Relaxed surfaces of HfTi3O8 (P-4m2)

Miller indices refer to the conventional cell with roughly a = 3.8 Å, c = 9.8 Å. A slab's termination, or an adsorbate's site, needn't be the most stable one. Unless it was free, the lattice is the bulk crystal's, which may come from another functional.

A (101) slab (3 Hf, 24 O and 9 Ti atoms), relaxed in r2SCAN+rVV10 with the first 12 atoms held:
36
Lattice="3.8301 0 0 0 10.5122 0 0 0 24.5716" pbc="T T F"
O 1.915 0.635 11.14
O 0 5.704 11.067
Ti 1.915 2.465 11.856
Hf 0 7.721 11.856
O 0 2.809 11.99
O 1.915 8.261 12.067
O 1.915 4.295 12.572
O 0 9.738 12.645
Ti 0 4.632 12.704
Ti 1.915 10.113 12.791
O 0 6.483 13.428
O 1.915 1.424 13.505
O 0 7.143 7.528
O 1.915 2.078 7.648
O 1.915 9.66 8.029
O 0 4.203 8.247
Hf 0 8.996 8.228
Ti 1.915 3.733 8.435
O 1.915 5.663 8.978
Ti 0 6.048 9.011
O 0 0.491 9.089
Ti 1.915 0.938 9.108
O 0 7.983 9.854
O 1.915 2.818 9.963
O 0 4.273 14.608
O 1.915 9.668 14.667
Ti 1.915 1.056 15.543
Hf 0 6.268 15.531
O 0 1.385 15.582
O 1.915 6.819 15.643
Ti 0 3.351 16.153
Ti 1.915 8.791 16.225
O 1.915 2.856 16.305
O 0 8.265 16.397
O 0 4.9 17.03
O 1.915 10.411 17.011

A (112) slab (5 Hf, 40 O and 15 Ti atoms), relaxed in r2SCAN+rVV10:
60
Lattice="5.4165 0 0 0 11.1882 0 0 0 26.576" pbc="T T F"
O 5.282 6.912 7.5
O 4.059 9.997 7.634
O 5.316 1.437 7.748
O 4.174 4.157 7.668
Hf 5.285 8.644 8.472
Ti 4.346 5.724 8.561
Ti 4.227 0.248 8.717
Ti 5.177 2.964 8.695
O 0.115 4.898 9.608
O 4.151 7.618 9.605
O 3.983 2.14 9.72
O 5.379 10.536 9.722
O 2.757 5.507 9.826
O 1.457 8.566 9.767
O 2.633 0.067 9.922
O 1.353 2.768 9.905
Ti 1.528 4.479 10.834
Hf 2.659 7.379 10.893
Ti 2.567 1.721 10.967
Ti 1.426 10.193 10.994
O 1.345 6.174 11.827
O 1.301 0.715 11.941
O 2.719 3.461 11.901
O 2.662 9.197 11.948
O 4.005 1.347 12.305
O 0.027 4.062 12.254
O 5.405 9.815 12.333
O 4.024 7.115 12.382
Ti 4.173 3.096 13.193
Ti 5.284 0.35 13.288
Hf 5.389 5.944 13.288
Ti 4.173 8.791 13.383
O 5.405 2.072 14.243
O 4.024 4.772 14.194
O 0.027 7.825 14.322
O 4.005 10.54 14.271
O 2.662 2.69 14.628
O 1.301 11.173 14.635
O 1.345 5.714 14.749
O 2.719 8.426 14.675
Ti 1.426 1.694 15.582
Ti 2.567 10.166 15.609
Hf 2.659 4.508 15.683
Ti 1.528 7.409 15.742
O 2.633 0.632 16.654
O 1.353 9.119 16.671
O 1.457 3.321 16.809
O 2.757 6.38 16.75
O 5.379 1.351 16.854
O 3.983 9.747 16.856
O 4.151 4.27 16.971
O 0.115 6.989 16.968
Ti 4.227 0.451 17.859
Ti 5.177 8.923 17.881
Ti 4.346 6.163 18.015
Hf 5.285 3.243 18.104
O 5.316 10.45 18.828
O 4.059 1.89 18.942
O 4.174 7.73 18.908
O 5.282 4.975 19.076

A (100) slab (3 Hf, 24 O and 9 Ti atoms), relaxed in r2SCAN+rVV10 with the first 12 atoms held:
36
Lattice="3.8301 0 0 0 9.7897 0 0 0 24.5752" pbc="T T F"
O 1.915 2.93 11.33
Ti 1.915 4.895 11.33
O 0 5.264 11.33
O 1.915 6.86 11.33
Ti 0 7.222 11.33
O 0 9.21 11.33
Hf 0 0 13.245
O 1.915 0.58 13.245
O 0 2.166 13.245
Ti 1.915 2.568 13.245
O 1.915 4.526 13.245
O 0 7.624 13.245
O 0 5.181 7.304
O 1.915 6.831 7.35
O 0 9.004 7.393
O 1.915 2.997 7.556
Ti 1.915 4.807 7.643
Ti 0 7.246 7.628
O 1.915 0.518 9.314
Ti 1.915 2.5 9.344
Hf 0 9.73 9.294
O 0 2.095 9.413
O 1.915 4.586 9.432
O 0 7.547 9.424
O 1.915 2.811 15.141
Ti 1.915 4.904 15.221
O 0 5.248 15.219
O 1.915 6.83 15.195
O 0 9.344 15.218
Ti 0 7.227 15.27
Ti 1.915 2.557 16.912
O 0 7.679 17.045
O 0 2.076 17.117
O 1.915 4.313 17.063
Hf 0 9.665 17.124
O 1.915 0.397 17.585

A (201) slab (6 Hf, 48 O and 18 Ti atoms), relaxed in r2SCAN+rVV10 with the first 30 atoms held:
72
Lattice="3.8301 0 0 0 19.9504 0 0 0 26.5828" pbc="T T F"
O 0 10.998 11.112
Ti 1.915 11.392 11.189
O 1.915 1.772 11.259
Ti 1.915 3.701 11.636
O 1.915 13.314 11.565
O 0 4.063 11.707
O 1.915 5.629 12.013
Ti 0 5.985 12.083
O 0 16.354 12.16
O 0 7.935 12.464
Hf 0 18.48 12.576
O 1.915 19.049 12.687
O 0 0.655 12.992
Ti 1.915 1.049 13.069
O 1.915 11.38 13.138
O 1.915 2.971 13.445
Ti 1.915 13.308 13.516
O 0 13.671 13.586
O 1.915 15.237 13.893
O 0 6.011 14.039
Ti 0 15.592 13.962
O 0 17.543 14.344
Hf 0 8.137 14.455
O 1.915 8.706 14.567
O 0 10.262 14.871
Ti 1.915 10.657 14.948
O 1.915 1.037 15.018
O 1.915 12.578 15.324
Ti 1.915 2.966 15.395
O 0 3.328 15.466
O 1.915 2.571 7.551
O 0 4.763 7.754
Ti 1.915 4.346 8.014
O 1.915 6.375 8.109
O 0 17.157 8.411
Ti 0 6.753 8.469
O 1.915 19.723 8.469
O 0 8.519 8.579
Hf 0 19.095 8.785
Ti 1.915 1.719 9.181
O 0 1.289 9.262
O 1.915 12.193 9.435
O 0 14.387 9.612
O 1.915 3.738 9.703
Ti 1.915 13.919 9.861
O 1.915 15.963 10.105
Ti 0 16.318 10.056
O 0 6.692 10.277
Hf 0 8.88 10.591
O 0 18.396 10.565
O 1.915 9.428 10.753
O 1.915 4.892 15.779
Ti 0 5.221 15.946
O 0 15.577 15.902
O 0 7.331 16.307
Hf 0 17.728 16.45
O 1.915 18.29 16.466
Ti 1.915 0.433 16.728
O 1.915 10.519 16.859
O 0 19.855 16.964
O 1.915 2.144 17.155
Ti 1.915 12.541 17.399
O 0 12.87 17.402
Ti 0 14.941 17.576
O 0 5.327 17.78
O 1.915 14.448 17.819
Hf 0 7.246 18.234
O 0 16.615 18.167
Ti 1.915 9.897 18.539
O 0 9.418 18.654
O 1.915 7.697 18.78
O 1.915 11.599 19.057

A (100) slab (6 Hf, 48 O and 18 Ti atoms), relaxed in r2SCAN+rVV10:
72
Lattice="3.8301 0 0 0 19.5793 0 0 0 26.4902" pbc="T T F"
O 0 5.188 7.307
O 1.915 6.825 7.349
O 0 8.989 7.306
O 1.915 3.017 7.5
Ti 0 7.241 7.638
Ti 1.915 4.864 7.654
O 1.915 0.454 9.004
Ti 1.915 2.521 9.236
Hf 0 9.76 9.175
O 1.915 10.348 9.207
O 0 11.939 9.341
O 0 2.107 9.43
O 1.915 4.582 9.421
O 0 7.564 9.403
O 1.915 14.154 9.486
O 0 17.538 9.461
Hf 0 19.528 9.466
Ti 1.915 12.346 9.667
O 0 9.258 11.198
Ti 1.915 14.707 11.24
Ti 0 17.053 11.205
O 1.915 2.956 11.256
O 0 15.094 11.312
O 1.915 16.676 11.32
Ti 1.915 4.938 11.403
O 0 5.311 11.351
O 1.915 6.901 11.353
Ti 0 7.282 11.422
O 1.915 12.64 11.424
O 0 19.168 11.354
Ti 1.915 2.569 13.074
Hf 0 9.834 13.137
O 0 2.184 13.151
O 1.915 4.512 13.23
O 0 7.719 13.23
O 1.915 10.385 13.187
O 1.915 0.595 13.303
O 0 11.974 13.34
O 1.915 14.302 13.26
O 0 17.509 13.26
Hf 0 0.044 13.353
Ti 1.915 12.359 13.416
O 1.915 2.85 15.066
O 0 9.378 15.136
Ti 1.915 14.728 15.087
O 0 15.101 15.139
O 1.915 16.69 15.137
Ti 0 17.071 15.068
O 0 5.305 15.178
O 1.915 6.887 15.17
O 1.915 12.745 15.235
Ti 1.915 4.918 15.25
Ti 0 7.263 15.285
O 0 19.048 15.292
Ti 1.915 2.556 16.823
O 1.915 4.364 17.004
O 0 7.748 17.029
Hf 0 9.739 17.024
O 0 2.149 17.149
O 0 11.896 17.06
O 1.915 14.372 17.07
O 0 17.354 17.088
O 1.915 0.558 17.283
Ti 1.915 12.31 17.254
Hf 0 19.55 17.315
O 1.915 10.244 17.486
Ti 1.915 14.654 18.836
Ti 0 17.031 18.852
O 1.915 12.806 18.991
O 1.915 16.615 19.142
O 0 14.978 19.184
O 0 18.779 19.184
